Relaxed crystal structures

Na3LuCl6 (P21/c), relaxed in HSE06:
{"group": "P2_1/c", "cell": {"a": 6.832, "b": 7.254, "c": 12.207, "beta": 123.36}, "sites": [["Na", "2a", 0, 0, 0], ["Na", "4e", 0.2112, 0.0775, 0.7398], ["Lu", "2d", 0.5, 0, 0.5], ["Cl", "4e", 0.127, 0.1815, 0.4356], ["Cl", "4e", 0.2481, 0.7014, 0.4192], ["Cl", "4e", 0.4051, 0.0641, 0.2653]]}

Cs3LuCl6 (P21/c), relaxed in HSE06:
{"group": "P2_1/n", "cell": {"a": 8.025, "b": 8.411, "c": 11.464, "beta": 89.96}, "sites": [["Lu", "2a", 0, 0, 0], ["Cs", "2d", 0, 0, 0.5], ["Cs", "4e", 0.5211, 0.9382, 0.2487], ["Cl", "4e", 0.1024, 0.0408, 0.2132], ["Cl", "4e", 0.7388, 0.1723, 0.0462], ["Cl", "4e", 0.1631, 0.2556, 0.9378]]}

Rb3YCl6 (P21/c), relaxed in HSE06:
{"group": "P2_1/n", "cell": {"a": 7.734, "b": 8.203, "c": 11.08, "beta": 90.83}, "sites": [["Y", "2a", 0, 0, 0], ["Rb", "2d", 0, 0, 0.5], ["Rb", "4e", 0.524, 0.9322, 0.2447], ["Cl", "4e", 0.1173, 0.0522, 0.2219], ["Cl", "4e", 0.7244, 0.1754, 0.0512], ["Cl", "4e", 0.1651, 0.2664, 0.9286]]}

Cs3LuCl6 (R-3c), relaxed in HSE06:
{"group": "R-3c", "cell": {"a": 13.002, "c": 16.483}, "sites": [["Lu", "6b", 0, 0, 0], ["Cs", "18e", 0.3513, 0, 0.25], ["Cl", "36f", 0.1723, 0.0161, 0.0899]]}

Rb3YCl6 (R-3c), relaxed in HSE06:
{"group": "R-3c", "cell": {"a": 12.683, "c": 15.612}, "sites": [["Y", "6b", 0, 0, 0], ["Rb", "18e", 0.3567, 0, 0.25], ["Cl", "36f", 0.1837, 0.0255, 0.0949]]}

Na3AcCl6 (P21/c), relaxed in HSE06:
{"group": "P2_1/n", "cell": {"a": 7.269, "b": 7.362, "c": 10.74, "beta": 91.62}, "sites": [["Ac", "2a", 0, 0, 0], ["Na", "2d", 0, 0, 0.5], ["Na", "4e", 0.5067, 0.9437, 0.2176], ["Cl", "4e", 0.1481, 0.0974, 0.2431], ["Cl", "4e", 0.661, 0.1778, 0.0508], ["Cl", "4e", 0.1805, 0.316, 0.8993]]}

Rb3LaCl6 (R-3c), relaxed in HSE06:
{"group": "R-3c", "cell": {"a": 13.077, "c": 15.687}, "sites": [["La", "6b", 0, 0, 0], ["Rb", "18e", 0.3506, 0, 0.25], ["Cl", "36f", 0.1941, 0.0342, 0.0957]]}

Cs3LaCl6 (R-3c), relaxed in HSE06:
{"group": "R-3c", "cell": {"a": 13.411, "c": 16.543}, "sites": [["La", "6b", 0, 0, 0], ["Cs", "18e", 0.3511, 0, 0.25], ["Cl", "36f", 0.1841, 0.0235, 0.0932]]}
